Relaxed structures from a DFT study of La on Si's site in a stack of amorphous SiO2 between Mo(110) electrodes with 1.8 more O per nm²

They can include metastable forms and reference structures, such as a clean host or a free molecule. Learned potentials proposed many of the starting structures, and made any amorphous part.

A periodic cell (LaMo80O88Si41), relaxed in r2SCAN:
210
Lattice="10.3305 0 0 -0.961 10.8722 0 0.6395 -0.0669 28.3016" pbc="T T T"
Mo 7.98 3.08 0.049
Mo 2.754 4.277 0.048
Mo 5.088 6.432 0.039
Mo 8.132 0.459 0.124
Mo 2.925 1.7 0.097
Mo 5.296 3.759 0.062
Mo 7.721 5.862 0.11
Mo 2.442 7.169 0.051
Mo -0.126 7.757 0.084
Mo 7.361 8.53 0.058
Mo 2.081 9.829 0.147
Mo -0.488 10.677 0.054
Mo 9.343 1.366 2.22
Mo 6.701 2.076 2.237
Mo 4.113 2.709 2.241
Mo 1.423 3.403 2.221
Mo 9.117 4.083 2.234
Mo 6.486 4.767 2.224
Mo 3.848 5.446 2.197
Mo 8.881 6.788 2.21
Mo 6.208 7.499 2.184
Mo 3.604 8.148 2.24
Mo 0.96 8.846 2.233
Mo 8.657 9.505 2.186
Mo 5.99 10.233 2.19
Mo 3.4 10.844 2.175
Mo 1.652 0.705 2.262
Mo 1.193 6.108 2.25
Mo 8.16 0.355 4.446
Mo 5.529 1.022 4.447
Mo 2.87 1.69 4.449
Mo 7.933 3.059 4.445
Mo 7.427 8.508 4.44
Mo 4.806 9.167 4.44
Mo 0.219 2.401 4.484
Mo 5.276 3.741 4.475
Mo 2.638 4.41 4.455
Mo -0.009 5.108 4.478
Mo 7.671 5.785 4.451
Mo 5.028 6.454 4.451
Mo 2.406 7.13 4.454
Mo -0.244 7.816 4.452
Mo 2.161 9.859 4.462
Mo -0.5 10.558 4.46
Mo 0.97 8.837 6.636
Mo 3.374 10.854 6.608
Mo 1.653 0.702 6.703
Mo 9.349 1.363 6.742
Mo 6.703 2.041 6.737
Mo 4.063 2.71 6.708
Mo 1.417 3.396 6.689
Mo 9.096 4.092 6.713
Mo 6.465 4.741 6.671
Mo 3.814 5.454 6.705
Mo 1.184 6.102 6.728
Mo 8.855 6.819 6.678
Mo 6.244 7.488 6.663
Mo 3.607 8.128 6.694
Mo 8.656 9.524 6.687
Mo 5.992 10.186 6.694
Mo 8.304 0.329 8.849
Mo 2.949 1.597 8.782
Mo -0.107 5.046 8.808
Mo 7.617 5.826 8.828
Mo 5.078 6.41 8.823
Mo -0.278 7.856 8.845
Mo 4.823 9.298 8.784
Mo 2.202 9.882 8.773
Mo 5.546 1.062 8.896
Mo 7.798 3.088 8.945
Mo 2.443 7.26 8.936
Mo -0.4 10.366 8.902
Mo 0.122 2.481 8.953
Mo 5.113 3.895 8.97
Mo 2.52 4.285 8.985
Mo 7.348 8.543 8.961
O 1.802 2.637 10.048
O 6.225 2.527 10.198
O 9.273 6.3 10.293
O 9.933 0.666 10.381
O 3.963 6.91 10.534
Si 1.215 8.708 10.835
O 6.95 8.399 10.858
Si 3.988 5.312 11.008
O 2.3 5.053 11.191
Si 9.706 6.563 11.873
O 0.617 7.608 11.915
O 1.928 9.777 11.863
Si 9.825 0.575 12.031
O 9.099 1.952 12.41
O 4.622 4.881 12.398
O -0.053 5.125 12.396
Si 7.509 8.572 12.358
O 8.215 10.037 12.437
Si 1.507 4.674 12.576
La 5.569 2.885 12.655
O 8.498 7.297 12.654
O 0.887 0.611 12.838
O 1.757 3.108 12.906
O 7.506 3.925 12.971
O 4.181 10.115 13.155
Si 2.564 10.213 13.272
O 6.355 8.576 13.47
O 3.252 0.961 13.556
Si 8.396 2.783 13.638
Si 1.774 1.673 13.658
O 2.107 5.524 13.788
O 7.294 1.678 14.129
Si 5.192 9.378 14.236
O 2.014 9.294 14.5
O 9.477 3.253 14.757
O 4.316 8.262 15.016
O 1.312 1.899 15.197
O 5.416 2.621 15.22
O 5.7 10.514 15.223
Si 2.341 5.38 15.379
Si 6.545 1.249 15.644
O 3.817 4.743 15.602
Si 2.825 8.388 15.613
Si 0.319 3.039 15.867
O 2.231 6.907 15.912
O 1.192 4.412 16.026
Si 4.925 3.774 16.267
O 7.82 1.744 16.531
O 6.286 4.55 16.757
O 5.543 0.873 16.951
O 2.81 9.19 17.013
O 10.054 2.575 17.32
O 5.259 6.881 17.322
O 4.241 3.1 17.566
Si 8.807 1.577 17.758
Si 6.41 5.774 17.801
O 0.398 9.798 17.775
O 9.372 0.07 17.898
Si 4.598 1.584 18.016
O 7.965 6.201 18.034
O 3.206 0.765 18.052
Si 1.958 10.055 18.067
Si 9.427 10.006 18.702
O 2.914 6.237 18.83
Si 4.474 6.708 18.767
O 8.766 8.549 18.922
O 0.197 6.55 19.057
Si 8.94 6.958 19.118
O 8 1.814 19.175
O 5.588 5.566 19.241
O 5.33 1.633 19.465
O 4.668 8.098 19.526
O 2.319 9.577 19.551
Si 1.617 6.288 19.839
Si 6.765 1.186 20.05
O 5.827 10.428 20.13
O -0.474 10.695 20.119
O 8.37 6.608 20.59
O 1.482 4.901 20.668
Si 5.202 9.052 20.7
O 1.954 7.425 20.943
Si 2.353 8.993 21.038
O 6.398 8.286 21.468
O 6.852 1.718 21.577
O 3.859 9.258 21.622
Si -0.172 10.504 21.703
Si 7.367 7.02 21.77
O 1.21 9.694 21.933
Si 1.298 4.344 22.167
O 6.474 5.759 22.193
O 10.294 3.413 22.262
O 8.843 9.741 22.27
O 0.994 1.006 22.529
O 2.531 3.352 22.609
Si 7.33 1.576 23.095
O 8.21 7.405 23.102
O 8.904 1.247 23.177
Si 10.297 2.067 23.183
O 1.247 5.569 23.24
O 4.897 4.162 23.283
Si 5.751 5.484 23.593
Si 8.372 8.931 23.578
O 7.254 3.002 23.823
Si 3.553 3.503 23.848
O 6.458 0.499 23.939
O 4.803 6.692 24.058
O 7.032 9.363 24.385
O 9.641 9.042 24.587
O 0.327 2.544 24.699
O 4.333 9.103 24.739
O 3.957 2.217 24.751
O 6.798 5.265 24.838
Si 1.741 5.629 24.801
O 2.922 4.532 24.922
Si 5.644 10.068 24.893
O 2.418 7.114 25.061
Si 7.205 3.754 25.224
Si 4.004 7.565 25.15
O 0.441 5.066 25.663
Si 10.325 3.458 26.038
O 8.604 3.61 26.046
O 6.021 3.108 26.148
Si 9.735 8.973 26.161
Si 4.477 2.354 26.319
O 5.712 10.426 26.486
O 4.57 7.391 26.705
O 9.246 7.551 26.833
O 0.876 9.26 26.807
O 8.78 10.062 26.952
O 2.427 5.542 27.232
Mo 5.442 9.077 28.148
Mo 6.116 0.843 28.232
Mo 0.854 2.374 28.292
Mo 0.741 5.066 28.296

A periodic cell (LaMo80O88Si41), relaxed in r2SCAN:
210
Lattice="10.3305 0 0 -0.961 10.8722 0 0.6395 -0.0669 28.3016" pbc="T T T"
Mo 7.942 3.103 0.039
Mo 2.712 4.298 0.039
Mo 5.058 6.443 0.031
Mo 2.408 7.189 0.036
Mo -0.524 10.699 0.043
Mo 8.096 0.467 0.108
Mo 2.886 1.72 0.086
Mo 5.26 3.781 0.051
Mo 7.685 5.884 0.095
Mo -0.148 7.767 0.106
Mo 7.317 8.554 0.059
Mo 2.046 9.852 0.14
Mo 4.323 -0.006 2.165
Mo 9.305 1.386 2.208
Mo 6.666 2.095 2.223
Mo 4.078 2.729 2.228
Mo 1.386 3.423 2.21
Mo 9.081 4.101 2.221
Mo 6.451 4.785 2.217
Mo 3.809 5.467 2.184
Mo 1.158 6.124 2.241
Mo 8.843 6.805 2.206
Mo 6.168 7.519 2.175
Mo 3.564 8.17 2.228
Mo 0.924 8.868 2.232
Mo 8.618 9.527 2.182
Mo 5.951 10.256 2.183
Mo 1.612 0.727 2.255
Mo 8.122 0.38 4.437
Mo 5.489 1.047 4.438
Mo 2.83 1.715 4.438
Mo 7.896 3.079 4.436
Mo 2.6 4.432 4.441
Mo 7.634 5.806 4.44
Mo 4.988 6.481 4.44
Mo 2.364 7.157 4.444
Mo -0.283 7.841 4.444
Mo 7.39 8.533 4.433
Mo 4.766 9.196 4.428
Mo 0.18 2.423 4.478
Mo 5.237 3.763 4.461
Mo -0.048 5.131 4.471
Mo 2.12 9.888 4.455
Mo -0.54 10.583 4.456
Mo 4.293 0.017 6.599
Mo 6.204 7.516 6.642
Mo 0.919 8.87 6.636
Mo 1.613 0.73 6.704
Mo 9.311 1.385 6.744
Mo 6.667 2.064 6.724
Mo 4.022 2.744 6.699
Mo 1.378 3.421 6.683
Mo 9.055 4.114 6.703
Mo 6.43 4.764 6.657
Mo 3.77 5.485 6.683
Mo 1.143 6.128 6.715
Mo 8.816 6.845 6.676
Mo 3.557 8.164 6.678
Mo 8.612 9.556 6.678
Mo 5.946 10.214 6.682
Mo 2.902 1.63 8.78
Mo -0.139 5.062 8.796
Mo 7.583 5.848 8.82
Mo 5.043 6.449 8.772
Mo -0.314 7.885 8.842
Mo 4.767 9.328 8.773
Mo 2.14 9.909 8.779
Mo 8.27 0.342 8.861
Mo 5.497 1.089 8.88
Mo 7.756 3.116 8.937
Mo 5.072 3.927 8.935
Mo 2.39 7.3 8.915
Mo 7.311 8.579 8.924
Mo -0.445 10.392 8.947
Mo 0.086 2.517 8.951
Mo 2.498 4.33 8.986
O 1.765 2.686 10.046
O 6.174 2.566 10.144
O 9.262 6.294 10.29
O 9.82 0.604 10.477
O 3.921 7.029 10.466
O 7.008 8.334 10.817
Si 1.201 8.808 10.871
Si 3.965 5.441 10.97
O 2.302 5.143 11.234
Si 9.691 6.564 11.868
O 0.536 7.681 11.891
O 1.975 9.733 11.997
Si 9.722 0.457 12.12
O 4.703 5.083 12.308
O -0.032 5.17 12.444
Si 7.462 8.443 12.35
O 8.815 1.678 12.606
Si 1.527 4.726 12.617
O 8.202 9.879 12.554
La 5.309 2.962 12.71
O 8.443 7.183 12.68
O 0.803 0.646 12.878
O 1.71 3.136 12.851
O 7.385 3.801 12.986
O 6.18 8.357 13.317
O 4.183 10.182 13.354
Si 2.554 10.297 13.38
O 3.199 1.038 13.523
Si 1.716 1.731 13.65
Si 8.189 2.675 13.73
O 2.154 5.488 13.876
Si 5.14 9.162 14.227
O 7.003 1.705 14.392
O 1.971 9.523 14.686
O 9.277 3.137 14.834
O 4.652 3.314 14.782
O 4.136 8.133 14.967
O 1.254 2.007 15.184
O 5.978 10.085 15.26
Si 2.088 5.551 15.494
Si 6.781 0.761 15.691
Si 2.705 8.44 15.672
O 1.799 7.112 15.85
Si 0.197 3.072 15.864
O 0.918 4.525 16.003
Si 4.651 4.062 16.162
O 3.508 5.217 16.162
O 5.355 0.942 16.401
O 6.142 4.667 16.588
O 7.885 1.222 16.73
O 2.991 9.099 17.13
O 9.994 2.583 17.332
O 4.226 3.101 17.413
O 5.352 7.054 17.357
Si 4.629 1.585 17.704
Si 6.386 5.8 17.711
O 3.285 0.709 17.891
Si 8.973 1.424 17.87
O 9.746 0.029 17.952
O 7.958 6.143 17.999
O 0.621 9.52 17.985
Si 2.14 10.006 18.166
Si 4.483 6.73 18.729
O 2.904 6.318 18.77
Si 9.615 9.857 18.813
O 5.565 1.526 19.03
O 0.184 6.459 19.013
O 8.791 8.479 18.959
O 5.526 5.497 19.113
Si 8.936 6.873 19.098
O 8.19 1.66 19.286
O 4.68 8.02 19.641
O 2.581 9.811 19.698
Si 1.623 6.327 19.788
Si 6.802 1.122 19.979
O 5.813 10.378 20.167
O -0.321 10.569 20.213
O 8.372 6.506 20.571
O 1.58 4.962 20.659
O 1.873 7.546 20.825
Si 5.245 8.995 20.774
Si 2.439 9.039 21.108
O 6.67 1.737 21.483
O 6.502 8.279 21.483
Si 7.407 6.964 21.766
O 3.938 9.149 21.755
Si -0.081 10.464 21.809
Si 1.336 4.363 22.131
O 1.337 9.724 22.07
O 10.332 3.431 22.159
O 6.45 5.747 22.171
O 8.922 9.694 22.329
O 1.008 1.007 22.569
O 2.542 3.348 22.586
O 8.859 1.288 22.884
Si 7.274 1.565 22.972
Si 10.251 2.089 23.081
O 8.258 7.331 23.097
O 1.26 5.569 23.222
O 4.894 4.14 23.281
Si 5.741 5.467 23.579
Si 8.399 8.856 23.595
O 6.493 0.43 23.83
O 7.233 2.935 23.808
Si 3.545 3.486 23.84
O 4.797 6.669 24.061
O 7.051 9.306 24.382
O 10.51 2.55 24.62
O 9.658 8.953 24.614
O 3.939 2.192 24.735
O 4.342 9.087 24.718
O 6.806 5.232 24.798
Si 1.731 5.618 24.793
O 2.905 4.509 24.914
Si 5.66 10.046 24.852
O 2.413 7.104 25.046
Si 3.996 7.558 25.14
Si 7.178 3.716 25.196
O 0.415 5.052 25.629
Si 10.28 3.444 25.996
O 8.562 3.603 26.044
O 5.983 3.105 26.129
Si 9.715 8.951 26.187
Si 4.447 2.342 26.309
O 5.707 10.448 26.436
O 4.55 7.397 26.701
O 0.854 9.258 26.825
O 9.209 7.54 26.87
O 8.756 10.062 26.936
O 2.388 5.555 27.213
Mo 5.407 9.108 28.126
Mo 6.095 0.858 28.215
Mo 0.817 2.386 28.267
Mo 0.704 5.075 28.283

A periodic cell (LaMo80O88Si41), relaxed in r2SCAN:
210
Lattice="10.3305 0 0 -0.961 10.8722 0 0.6395 -0.0669 28.3016" pbc="T T T"
Mo 7.969 3.096 0.048
Mo 5.077 6.439 0.035
Mo 2.427 7.186 0.049
Mo 8.122 0.471 0.124
Mo 2.914 1.712 0.095
Mo 5.288 3.772 0.061
Mo 2.738 4.289 0.05
Mo 7.712 5.876 0.107
Mo -0.128 7.779 0.089
Mo 7.357 8.541 0.064
Mo -0.503 10.689 0.05
Mo 2.068 9.845 0.154
Mo 9.332 1.379 2.221
Mo 6.692 2.089 2.237
Mo 4.1 2.719 2.24
Mo 1.414 3.416 2.22
Mo 9.104 4.096 2.233
Mo 6.475 4.778 2.227
Mo 3.838 5.459 2.193
Mo 8.867 6.798 2.212
Mo 6.197 7.511 2.183
Mo 3.59 8.159 2.236
Mo 0.948 8.857 2.241
Mo 8.644 9.517 2.188
Mo 5.979 10.245 2.19
Mo 3.388 10.858 2.174
Mo 1.636 0.719 2.27
Mo 1.179 6.12 2.252
Mo 5.515 1.036 4.446
Mo 7.922 3.072 4.447
Mo 5.017 6.472 4.448
Mo 7.418 8.522 4.442
Mo 4.793 9.179 4.435
Mo 8.147 0.371 4.451
Mo 2.856 1.705 4.452
Mo 0.202 2.417 4.485
Mo 5.266 3.761 4.47
Mo 2.626 4.423 4.459
Mo -0.021 5.118 4.478
Mo 7.664 5.801 4.451
Mo 2.395 7.14 4.452
Mo -0.264 7.838 4.459
Mo 2.149 9.869 4.462
Mo -0.512 10.575 4.473
Mo 4.306 0.009 6.599
Mo 0.961 8.846 6.637
Mo 1.625 0.717 6.705
Mo 6.687 2.054 6.734
Mo 4.043 2.718 6.714
Mo 1.394 3.406 6.689
Mo 9.064 4.122 6.721
Mo 6.441 4.766 6.658
Mo 3.799 5.47 6.707
Mo 1.167 6.119 6.726
Mo 8.843 6.836 6.688
Mo 6.242 7.501 6.666
Mo 3.595 8.147 6.687
Mo 8.633 9.546 6.705
Mo 5.979 10.207 6.69
Mo 9.328 1.379 6.768
Mo 4.79 9.272 8.745
Mo 2.977 1.616 8.808
Mo -0.117 5.069 8.808
Mo 5.055 6.437 8.839
Mo 2.178 9.918 8.773
Mo 8.208 0.372 8.941
Mo 5.554 1.056 8.904
Mo 7.772 3.159 8.937
Mo 5.115 3.935 8.905
Mo 7.6 5.79 8.897
Mo 2.443 7.268 8.936
Mo -0.275 7.88 8.862
Mo 7.32 8.59 8.945
Mo -0.418 10.387 8.888
Mo 0.126 2.493 8.951
Mo 2.471 4.326 8.969
O 1.8 2.644 10.038
O 7.04 1.675 10.18
O 9.274 6.328 10.302
O 9.932 0.681 10.376
O 3.978 6.873 10.579
Si 1.277 8.674 10.85
O 7.034 8.323 10.851
Si 3.995 5.254 10.988
O 2.309 5.022 11.182
Si 9.735 6.557 11.884
O 0.657 7.589 11.93
O 2.019 9.735 11.865
Si 9.867 0.561 12.027
O 4.65 4.697 12.324
O -0.041 5.104 12.379
Si 7.549 8.552 12.357
O 8.215 10.038 12.423
O 9.236 1.964 12.464
La 5.684 2.74 12.556
Si 1.515 4.635 12.561
O 8.55 7.296 12.693
O 0.956 0.538 12.792
O 1.748 3.069 12.888
O 7.545 3.877 12.925
O 4.236 10.144 13.194
Si 2.614 10.203 13.284
O 6.373 8.541 13.443
O 3.279 0.945 13.56
Si 1.789 1.634 13.634
Si 8.461 2.787 13.644
O 2.125 5.487 13.767
O 7.385 1.648 14.12
Si 5.253 9.368 14.246
O 2.061 9.275 14.502
O 9.488 3.307 14.789
O 4.367 8.266 15.033
O 1.286 1.858 15.163
O 5.484 2.602 15.15
O 5.83 10.484 15.216
Si 2.389 5.349 15.353
O 3.873 4.727 15.544
Si 6.602 1.222 15.616
Si 2.868 8.365 15.615
Si 0.349 3.026 15.864
O 2.282 6.876 15.886
O 1.262 4.371 16.025
Si 4.978 3.75 16.197
O 7.822 1.752 16.557
O 6.319 4.54 16.717
O 5.534 0.821 16.859
O 2.827 9.145 17.025
O 10.087 2.556 17.317
O 5.265 6.86 17.318
O 4.279 3.066 17.484
Si 8.838 1.562 17.76
Si 6.417 5.748 17.782
O 0.42 9.764 17.786
O 9.399 0.052 17.874
Si 4.624 1.552 17.944
O 3.227 0.744 18.008
O 7.969 6.182 18.032
Si 1.979 10.034 18.062
Si 9.439 9.985 18.696
O 2.918 6.215 18.824
Si 4.483 6.673 18.762
O 8.766 8.533 18.913
O 0.199 6.535 19.046
Si 8.942 6.943 19.113
O 8.048 1.782 19.189
O 5.591 5.517 19.216
O 5.374 1.611 19.384
O 4.683 8.05 19.543
O 2.355 9.595 19.555
Si 1.619 6.278 19.829
Si 6.782 1.163 20.027
O 5.827 10.404 20.113
O -0.472 10.677 20.113
O 8.376 6.597 20.588
O 1.483 4.897 20.666
Si 5.209 9.031 20.699
O 1.95 7.426 20.922
Si 2.363 8.989 21.034
O 6.415 8.285 21.474
O 6.828 1.698 21.558
O 3.869 9.238 21.625
Si -0.169 10.494 21.699
Si 7.376 7.011 21.771
O 1.218 9.691 21.928
Si 1.293 4.34 22.163
O 6.472 5.757 22.189
O 10.289 3.411 22.253
O 8.848 9.729 22.269
O 0.989 1 22.52
O 2.523 3.346 22.608
O 8.894 1.245 23.149
Si 7.317 1.565 23.075
O 8.217 7.393 23.105
Si 10.288 2.062 23.17
O 1.241 5.565 23.236
O 4.887 4.163 23.274
Si 5.747 5.48 23.588
Si 8.372 8.922 23.578
O 7.235 2.987 23.812
Si 3.547 3.501 23.845
O 6.455 0.485 23.924
O 4.803 6.688 24.061
O 7.032 9.354 24.388
O 9.639 9.038 24.588
O 3.956 2.216 24.747
O 10.644 2.535 24.688
O 4.331 9.098 24.739
O 6.794 5.253 24.83
Si 1.735 5.626 24.798
O 2.915 4.528 24.92
Si 5.643 10.062 24.889
O 2.414 7.111 25.055
Si 3.999 7.562 25.149
Si 7.198 3.741 25.214
O 0.434 5.061 25.659
Si 10.318 3.45 26.03
O 8.597 3.597 26.035
O 6.016 3.103 26.148
Si 9.725 8.978 26.163
Si 4.47 2.354 26.316
O 5.708 10.429 26.481
O 4.56 7.391 26.707
O 9.238 7.557 26.841
O 0.865 9.272 26.805
O 8.767 10.067 26.95
O 2.415 5.551 27.231
Mo 6.107 0.851 28.23
Mo 5.429 9.091 28.153
Mo 0.844 2.382 28.294
Mo 0.727 5.073 28.294

A periodic cell (Mo80O88Si42), relaxed in r2SCAN:
210
Lattice="10.3305 0 0 -0.961 10.8722 0 0.6395 -0.0669 28.3016" pbc="T T T"
Mo 7.972 3.089 0.044
Mo -0.478 10.67 0.045
Mo 8.135 0.442 0.115
Mo 2.928 1.707 0.084
Mo 5.303 3.761 0.061
Mo 2.747 4.28 0.064
Mo 7.727 5.872 0.098
Mo 5.1 6.421 0.053
Mo 2.44 7.162 0.055
Mo -0.09 7.758 0.134
Mo 7.347 8.544 0.079
Mo 2.09 9.838 0.17
Mo 9.353 1.367 2.208
Mo 6.712 2.079 2.231
Mo 4.122 2.707 2.245
Mo 1.436 3.4 2.22
Mo 9.126 4.083 2.227
Mo 6.493 4.761 2.237
Mo 3.858 5.445 2.204
Mo 8.89 6.78 2.221
Mo 6.212 7.493 2.193
Mo 3.612 8.149 2.245
Mo 8.664 9.505 2.192
Mo 5.996 10.238 2.199
Mo 3.407 10.851 2.178
Mo 1.657 0.707 2.262
Mo 1.208 6.101 2.259
Mo 0.974 8.845 2.258
Mo 8.171 0.36 4.438
Mo 7.95 3.058 4.442
Mo 7.438 8.509 4.447
Mo 4.816 9.172 4.441
Mo 5.533 1.029 4.45
Mo 2.881 1.699 4.457
Mo 0.235 2.399 4.487
Mo 5.285 3.745 4.483
Mo 2.654 4.408 4.469
Mo 0.007 5.103 4.485
Mo 7.684 5.785 4.452
Mo 5.039 6.457 4.465
Mo 2.421 7.123 4.476
Mo -0.233 7.815 4.455
Mo 2.172 9.863 4.472
Mo -0.491 10.564 4.469
Mo 4.341 -0.004 6.602
Mo 1.671 0.713 6.724
Mo 6.724 2.044 6.707
Mo 4.084 2.719 6.747
Mo 1.439 3.4 6.717
Mo 9.122 4.111 6.697
Mo 6.478 4.737 6.678
Mo 1.204 6.114 6.739
Mo 8.873 6.823 6.681
Mo 6.259 7.492 6.674
Mo 3.609 8.131 6.71
Mo 0.964 8.847 6.655
Mo 8.666 9.546 6.67
Mo 5.989 10.187 6.675
Mo 9.365 1.367 6.75
Mo 3.843 5.434 6.761
Mo 2.972 1.609 8.819
Mo -0.074 5.072 8.808
Mo 7.642 5.782 8.845
Mo 5.085 6.402 8.828
Mo -0.276 7.884 8.834
Mo 4.807 9.293 8.79
Mo 2.183 9.857 8.786
Mo 8.303 0.295 8.855
Mo 5.564 1.033 8.87
Mo 7.844 3.134 8.908
Mo 7.37 8.584 8.897
Mo 0.137 2.507 8.954
Mo 2.553 4.306 9.026
Mo 2.45 7.265 8.959
Mo -0.413 10.39 8.969
Mo 5.131 3.901 9.162
O 6.414 2.398 10.05
O 1.811 2.66 10.063
O 9.286 6.329 10.276
O 9.782 0.653 10.472
O 3.946 6.941 10.495
O 6.969 8.228 10.759
Si 1.201 8.965 10.896
Si 4.152 5.377 11.103
O 2.504 5.021 11.358
Si 9.73 6.644 11.838
O 0.587 7.737 11.836
Si 9.546 0.53 12.102
O 1.846 9.878 12.092
Si 7.385 8.444 12.291
O 0.01 5.24 12.384
O 8.6 1.776 12.516
O 4.946 5.573 12.547
O 7.98 9.951 12.477
Si 1.532 4.703 12.63
O 8.476 7.271 12.652
O 0.582 0.683 12.935
O 1.528 3.127 12.925
Si 5.408 4.031 12.901
O 7.04 3.842 13.026
O 6.069 8.28 13.205
O 4.082 10.159 13.415
Si 2.462 10.345 13.496
Si 1.534 1.724 13.721
Si 7.925 2.656 13.701
O 2.991 1.021 13.772
O 2.139 5.493 13.886
Si 5.077 9.095 14.166
O 4.815 3.679 14.395
O 6.896 1.678 14.473
O 9.04 3.265 14.722
O 1.918 9.463 14.757
O 4.109 8.079 14.977
O 6.049 9.966 15.129
O 0.972 2.035 15.22
Si 1.997 5.529 15.492
Si 6.79 0.595 15.658
Si 2.694 8.401 15.713
Si 10.272 3.166 15.794
Si 4.696 4.12 15.942
O 0.743 4.581 15.933
O 1.786 7.075 15.915
O 3.412 5.08 16.124
O 5.371 0.635 16.404
O 6.122 4.792 16.423
O 7.885 0.992 16.733
O 4.378 2.936 16.982
O 2.991 9.046 17.179
O 9.709 2.742 17.27
O 5.258 7.095 17.355
Si 4.654 1.484 17.577
Si 6.323 5.852 17.633
O 3.268 0.697 17.837
Si 8.913 1.445 17.855
O 7.885 6.217 17.934
O 9.915 0.213 17.994
O 0.626 9.494 18.018
Si 2.141 9.997 18.173
Si 4.415 6.692 18.724
O 2.832 6.304 18.758
Si 9.623 9.904 18.816
O 8.724 8.559 18.869
O 5.512 1.584 18.957
O 5.455 5.421 18.992
O 0.111 6.51 18.99
Si 8.865 6.95 19.035
O 8.109 1.641 19.261
O 4.658 7.902 19.728
O 2.588 9.858 19.714
Si 1.546 6.364 19.773
Si 6.713 1.111 19.935
O 5.682 10.361 20.063
O -0.332 10.52 20.258
O 8.281 6.587 20.499
O 1.508 5.012 20.664
O 1.807 7.598 20.787
Si 5.195 8.992 20.77
Si 2.409 9.068 21.114
O 6.607 1.68 21.462
O 6.493 8.375 21.5
Si 7.361 7.022 21.734
O 3.906 9.149 21.766
Si -0.088 10.473 21.851
Si 1.315 4.399 22.14
O 6.383 5.813 22.116
O 1.337 9.746 22.109
O 10.314 3.466 22.169
O 8.925 9.722 22.409
O 1.002 1.04 22.561
O 2.532 3.384 22.569
O 8.844 1.317 22.821
Si 7.253 1.537 22.944
Si 10.232 2.111 23.069
O 8.249 7.323 23.053
O 4.891 4.152 23.246
O 1.257 5.595 23.242
Si 5.736 5.479 23.546
Si 8.405 8.819 23.627
O 6.522 0.379 23.813
O 7.191 2.893 23.8
Si 3.548 3.496 23.821
O 4.798 6.659 24.083
O 7.066 9.259 24.429
O 10.488 2.547 24.614
O 9.67 8.837 24.638
O 3.953 2.202 24.714
O 6.846 5.228 24.72
O 4.351 9.075 24.742
Si 1.74 5.618 24.812
O 2.914 4.509 24.907
Si 5.677 10.022 24.87
O 2.423 7.1 25.079
Si 7.177 3.715 25.167
Si 4.008 7.548 25.169
O 0.43 5.042 25.65
Si 10.273 3.433 25.999
O 8.556 3.603 26.025
O 5.968 3.161 26.117
Si 9.738 8.89 26.209
Si 4.463 2.337 26.295
O 5.727 10.442 26.446
O 4.577 7.385 26.723
O 0.88 9.208 26.825
O 9.23 7.489 26.919
O 8.788 10.021 26.939
O 2.43 5.53 27.222
Mo 5.458 9.083 28.141
Mo 6.134 0.843 28.227
Mo 0.848 2.365 28.263
Mo 0.744 5.046 28.287
